Relaxed structures: Fm-3m BaF2(110) on Cmcm La3TaO7(001)

3 cells of BaF2(110) on 2 of La3TaO7(001), with [1-1-2] along [010]; the film is strained by +4.8% and −0.1% in the plane and −1.8% along its normal. The learned potential PET-MAD placed the film on the substrate, for up to three pairs of terminations. DFT then relaxed up to 6 Å on each side of the interface, with the rest of the substrate held and the rest of the film rigid, and the same atoms of each slab alone.

The interface (27 Ba, 54 F, 30 La, 70 O and 10 Ta atoms), relaxed in r2SCAN+rVV10:
191
Lattice="-4.2081 6.2433 0 -9.2628 -6.2433 0 0 0 50.4" pbc="T T F"
O -7.96 -5.176 6.741
O -8.208 -0.805 6.744
O -1.473 -0.805 6.744
O -5.433 1.067 6.741
O -8.528 2.657 6.71
O -1.793 2.657 6.71
La -8.605 -3.038 6.793
La -9.952 0.588 6.784
La -3.217 0.588 6.784
La -6.077 3.206 6.793
O -6.591 -2.692 8.276
O -11.026 -1.144 8.273
O -4.291 -1.144 8.273
O -4.063 3.551 8.276
Ta -4.654 -3.089 8.542
La -13.363 -0.158 8.478
La -6.628 -0.158 8.478
Ta -2.127 3.154 8.542
O -9.451 -3.385 8.913
O -9.322 1.249 8.909
O -2.587 1.249 8.909
O -6.924 2.858 8.913
La -7.554 -3.319 10.525
O -4.929 -2.681 10.516
O -7.805 -0.982 10.479
La -10.088 -0.487 10.526
La -3.353 -0.487 10.526
O -12.157 0.623 10.484
O -5.421 0.623 10.484
La -5.027 2.925 10.525
O -2.401 3.562 10.516
O -5.278 5.261 10.479
O -9.432 -3.503 12.163
O -9.212 1.186 12.163
O -2.477 1.186 12.163
O -6.905 2.741 12.163
Ta -4.631 -3.122 12.43
La -6.736 0 12.43
La 0 0 12.43
Ta -2.104 3.122 12.43
O -6.566 -2.741 12.697
O -10.994 -1.186 12.697
O -4.259 -1.185 12.697
O -4.039 3.503 12.697
O -8.168 -5.273 14.367
La -8.424 -2.955 14.367
O -8.046 -0.651 14.367
O -1.31 -0.651 14.367
La -10.098 0.456 14.367
La -3.362 0.456 14.367
O -5.641 0.97 14.367
O -8.567 2.717 14.367
O -1.831 2.717 14.367
La -5.897 3.288 14.367
O -6.566 -2.741 16.038
O -10.994 -1.186 16.038
O -4.259 -1.185 16.038
O -4.039 3.503 16.038
Ta -4.631 -3.122 16.304
La -6.736 0 16.304
La 0 0 16.304
Ta -2.104 3.122 16.304
O -9.432 -3.503 16.571
O -9.212 1.186 16.571
O -2.477 1.186 16.571
O -6.905 2.741 16.571
La -7.574 -3.288 18.242
O -4.904 -2.717 18.242
O -7.83 -0.97 18.242
La -10.108 -0.456 18.242
La -3.373 -0.456 18.242
O -12.161 0.651 18.242
O -5.425 0.651 18.242
La -5.047 2.955 18.242
O -2.377 3.527 18.242
O -5.303 5.273 18.242
O -2.504 1.199 19.848
O -9.421 -3.47 19.938
O -9.17 1.173 19.911
O -6.901 2.744 20
La -6.773 0.051 20.15
Ta -11.341 -3.134 20.169
Ta -4.656 -3.113 20.167
La -13.408 -0.054 20.197
O -11.046 -1.174 20.419
O -4.284 -1.188 20.436
O -6.569 -2.787 20.453
O -4.043 3.489 20.488
O -1.37 -0.674 22.097
O -7.915 -0.603 22.108
La -3.37 0.486 22.061
O -1.832 2.599 22.071
O -8.666 2.728 22.137
O -8.19 -5.371 22.212
La -10.072 0.416 22.16
O -5.628 1.01 22.15
La -5.884 3.283 22.214
La -8.405 -2.945 22.271
O -10.264 -1.529 23.428
O -4.372 -1.148 23.678
O -3.784 3.837 23.819
La -6.522 -0.144 23.937
Ta -4.718 -3.063 23.985
Ta -11.25 -3.048 23.957
O -6.677 -2.47 23.985
La -0.296 0.067 24.017
O -2.485 1.258 24.236
O -9.363 -3.87 24.328
O -9.65 1.426 24.359
O -7.115 2.612 24.369
F -11.224 -2.603 25.949
F -5.013 -2.656 26.126
Ba -7.402 -4.156 26.16
F -5.64 0.14 26.348
F -0.545 0.27 26.469
Ba -3.263 1.491 26.69
Ba -7.456 1.882 26.935
F -5.194 3.021 27.075
F -9.755 0.82 27.322
F -7.663 -2.818 28.396
Ba -5.393 -1.359 28.722
Ba -9.927 -1.297 28.69
F -2.772 3.255 28.728
Ba -4.96 4.928 28.707
F -12.084 0.142 28.811
F -3.089 0.067 28.782
F -7.491 0.115 28.893
F -7.43 3.46 28.918
Ba -7.746 -4.459 30.807
F -9.896 -2.893 30.841
F -5.512 -2.918 30.835
F -9.761 0.242 30.866
F -5.249 0.234 30.854
F -0.764 0.271 30.895
Ba -7.46 1.78 30.929
Ba -2.951 1.777 30.883
F -5.129 3.316 30.872
F -7.642 -2.876 33.011
Ba -9.836 -1.338 33.011
Ba -5.346 -1.338 33.011
F -12.03 0.2 33.011
F -7.54 0.2 33.011
F -3.05 0.2 33.011
F -7.36 3.367 33.011
F -2.87 3.367 33.011
Ba -5.064 4.905 33.011
Ba -7.732 -4.46 35.148
F -9.926 -2.921 35.148
F -5.436 -2.921 35.148
F -9.746 0.245 35.148
F -5.256 0.245 35.148
F -0.766 0.245 35.148
Ba -7.45 1.784 35.148
Ba -2.96 1.784 35.148
F -5.154 3.322 35.148
F -7.642 -2.876 37.285
Ba -9.836 -1.338 37.285
Ba -5.346 -1.338 37.285
F -12.03 0.2 37.285
F -7.54 0.2 37.285
F -3.05 0.2 37.285
F -7.36 3.367 37.285
F -2.87 3.367 37.285
Ba -5.064 4.905 37.285
Ba -7.734 -4.459 39.41
F -9.928 -2.918 39.445
F -5.438 -2.918 39.445
F -9.745 0.243 39.446
F -5.254 0.243 39.446
F -0.764 0.243 39.446
Ba -7.452 1.784 39.41
Ba -2.961 1.784 39.41
F -5.156 3.325 39.445
F -7.646 -2.883 41.567
F -12.026 0.209 41.568
F -7.536 0.209 41.568
F -3.046 0.209 41.568
F -7.364 3.36 41.567
F -2.874 3.36 41.567
Ba -9.838 -1.336 41.655
Ba -5.348 -1.336 41.655
Ba -5.066 4.907 41.655
Ba -7.733 -4.46 43.569
F -9.951 -3.055 43.639
F -5.461 -3.055 43.639
F -9.718 0.379 43.649
F -5.228 0.379 43.649
F -0.738 0.379 43.649
Ba -7.451 1.783 43.569
Ba -2.961 1.783 43.569
F -5.178 3.188 43.639

The strained slab of Fm-3m BaF2(110) alone (27 Ba and 54 F atoms), relaxed in r2SCAN+rVV10:
81
Lattice="-4.2081 6.2433 0 -9.2628 -6.2433 0 0 0 30.24" pbc="T T F"
F -9.929 -3.038 6.628
F -5.44 -3.038 6.626
F -9.697 0.392 6.619
F -5.207 0.393 6.617
F -0.716 0.395 6.618
F -5.157 3.205 6.629
Ba -7.712 -4.444 6.697
Ba -7.43 1.799 6.698
Ba -2.939 1.8 6.697
Ba -9.817 -1.322 8.612
Ba -5.328 -1.323 8.609
Ba -5.043 4.924 8.611
F -7.625 -2.867 8.701
F -12.006 0.223 8.701
F -7.514 0.223 8.702
F -3.024 0.223 8.7
F -7.345 3.376 8.702
F -2.854 3.376 8.702
F -9.908 -2.901 10.826
F -5.418 -2.902 10.828
F -9.723 0.26 10.828
F -5.231 0.26 10.826
F -0.743 0.259 10.826
F -5.136 3.341 10.827
Ba -7.715 -4.444 10.861
Ba -7.432 1.799 10.862
Ba -2.944 1.798 10.862
F -7.622 -2.862 12.985
Ba -9.816 -1.323 12.985
Ba -5.325 -1.323 12.985
F -12.01 0.215 12.985
F -7.52 0.215 12.985
F -3.029 0.215 12.985
F -7.339 3.382 12.985
F -2.849 3.382 12.985
Ba -5.043 4.92 12.985
Ba -7.711 -4.445 15.122
F -9.906 -2.907 15.122
F -5.415 -2.907 15.122
F -9.726 0.26 15.122
F -5.235 0.26 15.122
F -0.745 0.26 15.122
Ba -7.429 1.798 15.122
Ba -2.939 1.798 15.122
F -5.133 3.336 15.122
F -7.622 -2.862 17.259
Ba -9.816 -1.323 17.26
Ba -5.325 -1.323 17.26
F -12.01 0.215 17.259
F -7.52 0.215 17.259
F -3.029 0.215 17.259
F -7.339 3.382 17.259
F -2.849 3.382 17.259
Ba -5.043 4.92 17.26
Ba -7.713 -4.445 19.384
F -9.908 -2.904 19.419
F -5.417 -2.904 19.419
F -9.724 0.257 19.42
F -5.234 0.257 19.42
F -0.744 0.257 19.42
Ba -7.431 1.799 19.384
Ba -2.941 1.799 19.384
F -5.135 3.34 19.419
F -7.626 -2.869 21.541
F -12.005 0.224 21.542
F -7.515 0.224 21.542
F -3.025 0.224 21.542
F -7.344 3.374 21.541
F -2.853 3.374 21.541
Ba -9.818 -1.322 21.629
Ba -5.327 -1.322 21.629
Ba -5.045 4.921 21.629
Ba -7.713 -4.446 23.543
Ba -7.431 1.798 23.543
Ba -2.94 1.798 23.543
F -9.93 -3.041 23.613
F -5.44 -3.041 23.613
F -9.697 0.393 23.623
F -5.207 0.393 23.623
F -0.717 0.393 23.623
F -5.158 3.203 23.613

The interface (27 Ba, 54 F, 30 La, 70 O and 10 Ta atoms), relaxed in r2SCAN+rVV10:
191
Lattice="-4.2081 6.2433 0 -9.2628 -6.2433 0 0 0 50.4" pbc="T T F"
O -9.532 -3.408 6.682
O -9.265 1.31 6.672
O -2.53 1.31 6.672
O -7.004 2.835 6.682
La -13.352 -0.172 6.974
La -6.617 -0.172 6.974
O -6.568 -2.549 7.1
O -11.167 -1.118 7.107
O -4.432 -1.118 7.107
Ta -8.837 3.112 7.084
Ta -2.101 3.112 7.084
O -4.041 3.694 7.1
La -8.291 -3.019 8.696
La -10.086 0.312 8.695
La -3.351 0.312 8.695
La -5.764 3.225 8.696
O -8.174 -5.349 8.772
O -7.965 -0.669 8.767
O -1.229 -0.669 8.767
O -5.647 0.894 8.772
O -8.587 2.718 8.892
O -1.851 2.718 8.892
O -6.55 -2.727 10.537
O -11.006 -1.199 10.532
O -4.271 -1.199 10.532
O -4.023 3.517 10.537
La -6.71 -0.038 10.783
Ta -8.818 3.091 10.836
Ta -2.082 3.091 10.836
La -4.183 6.205 10.783
O -9.42 -3.518 11.035
O -9.203 1.169 11.041
O -2.468 1.169 11.041
O -6.893 2.725 11.035
La -7.574 -3.288 12.723
O -4.904 -2.717 12.723
O -7.83 -0.97 12.723
La -10.108 -0.456 12.723
La -3.373 -0.456 12.723
O -12.161 0.651 12.723
O -5.425 0.651 12.723
La -5.047 2.955 12.723
O -2.377 3.527 12.723
O -5.303 5.273 12.723
O -9.432 -3.503 14.393
O -9.212 1.186 14.393
O -2.477 1.186 14.393
O -6.905 2.741 14.393
Ta -4.631 -3.122 14.66
La -6.736 0 14.66
La 0 0 14.66
Ta -2.104 3.122 14.66
O -6.566 -2.741 14.927
O -10.994 -1.186 14.927
O -4.259 -1.185 14.927
O -4.039 3.503 14.927
O -8.168 -5.273 16.597
La -8.424 -2.955 16.597
O -8.046 -0.651 16.597
O -1.31 -0.651 16.597
La -10.098 0.456 16.597
La -3.362 0.456 16.597
O -5.641 0.97 16.597
O -8.567 2.717 16.597
O -1.831 2.717 16.597
La -5.897 3.288 16.597
O -6.566 -2.741 18.268
O -10.994 -1.186 18.268
O -4.259 -1.185 18.268
O -4.039 3.503 18.268
Ta -4.631 -3.122 18.534
La -6.736 0 18.534
La 0 0 18.534
Ta -2.104 3.122 18.534
O -9.432 -3.503 18.801
O -9.212 1.186 18.801
O -2.477 1.186 18.801
O -6.905 2.741 18.801
La -10.088 -0.507 20.449
La -3.359 -0.467 20.413
O -2.427 3.564 20.442
O -5.324 5.194 20.435
La -7.527 -3.317 20.488
O -4.887 -2.642 20.46
O -7.776 -0.941 20.509
O -12.195 0.631 20.476
O -5.425 0.624 20.532
La -5.026 2.905 20.46
O -9.394 -3.048 22.014
O -2.288 1.218 22.024
O -9.489 1.363 21.967
O -6.934 2.686 22.204
Ta -11.33 -3.057 22.413
Ta -4.611 -3.061 22.438
La -4.188 5.98 22.405
La -6.635 -0.124 22.492
O -11.149 -1.072 22.669
O -4.246 -1.132 22.672
O -4.02 3.389 22.702
O -6.595 -2.62 22.787
La -10.227 0.721 24.067
La -3.052 0.656 24.138
O -8.315 -5.239 24.219
O -10.921 -3.542 24.223
La -8.556 -2.923 24.245
O -8.4 -0.624 24.305
O -8.62 2.657 24.288
O -5.611 5.287 24.294
O -5.327 0.908 24.435
La -6.217 3.031 24.473
Ba -4.188 5.942 26.442
F -7.208 -2.216 26.559
F -2.62 0.855 26.587
F -10.971 1.152 26.586
F -6.921 4.119 26.593
Ba -4.99 -0.64 26.687
F -11.245 -1.695 26.793
F -6.879 1.074 26.928
Ba -8.977 -0.396 27.069
F -9.341 -5.078 28.636
Ba -2.335 2.662 28.632
F -4.489 4.261 28.637
Ba -7.06 -3.627 28.821
F -4.87 -2.043 28.845
F -4.615 1.112 28.77
Ba -6.752 2.762 28.838
F -9.215 -2.106 28.952
F -9.036 1.235 29.03
F -11.505 -1.991 30.889
Ba -4.678 -0.405 30.944
F -2.369 1.136 30.878
Ba -4.402 5.815 30.88
F -6.97 -1.97 30.956
Ba -9.179 -0.46 31.026
F -11.403 1.065 30.957
F -6.856 1.103 30.977
F -6.667 4.326 30.967
F -9.363 -5.089 33.084
Ba -7.067 -3.551 33.084
F -9.261 -2.013 33.084
F -4.771 -2.013 33.084
F -9.081 1.154 33.084
F -4.591 1.154 33.084
Ba -6.785 2.692 33.084
Ba -2.295 2.692 33.084
F -4.489 4.231 33.084
F -11.467 -1.968 35.221
F -6.977 -1.968 35.221
Ba -9.171 -0.429 35.221
Ba -4.681 -0.429 35.221
F -11.365 1.109 35.221
F -6.875 1.109 35.221
F -2.385 1.109 35.221
F -6.695 4.276 35.221
Ba -4.399 5.814 35.221
F -9.363 -5.089 37.358
Ba -7.067 -3.551 37.359
F -9.261 -2.013 37.358
F -4.771 -2.013 37.358
F -9.081 1.154 37.358
F -4.591 1.154 37.358
Ba -6.785 2.692 37.359
Ba -2.295 2.692 37.359
F -4.489 4.231 37.358
F -11.466 -1.971 39.519
F -6.976 -1.971 39.519
Ba -9.173 -0.429 39.483
Ba -4.683 -0.429 39.483
F -11.367 1.112 39.518
F -6.877 1.112 39.518
F -2.387 1.112 39.518
F -6.693 4.273 39.519
Ba -4.4 5.814 39.483
F -9.368 -5.096 41.64
F -9.257 -2.004 41.641
F -4.767 -2.004 41.641
F -9.085 1.147 41.64
F -4.595 1.147 41.64
F -4.484 4.239 41.641
Ba -7.069 -3.55 41.728
Ba -6.787 2.694 41.728
Ba -2.297 2.694 41.728
Ba -9.172 -0.43 43.642
Ba -4.682 -0.43 43.642
Ba -4.4 5.814 43.642
F -11.439 -1.835 43.722
F -6.949 -1.834 43.722
F -11.39 0.975 43.712
F -6.9 0.975 43.712
F -2.409 0.975 43.712
F -6.667 4.409 43.722
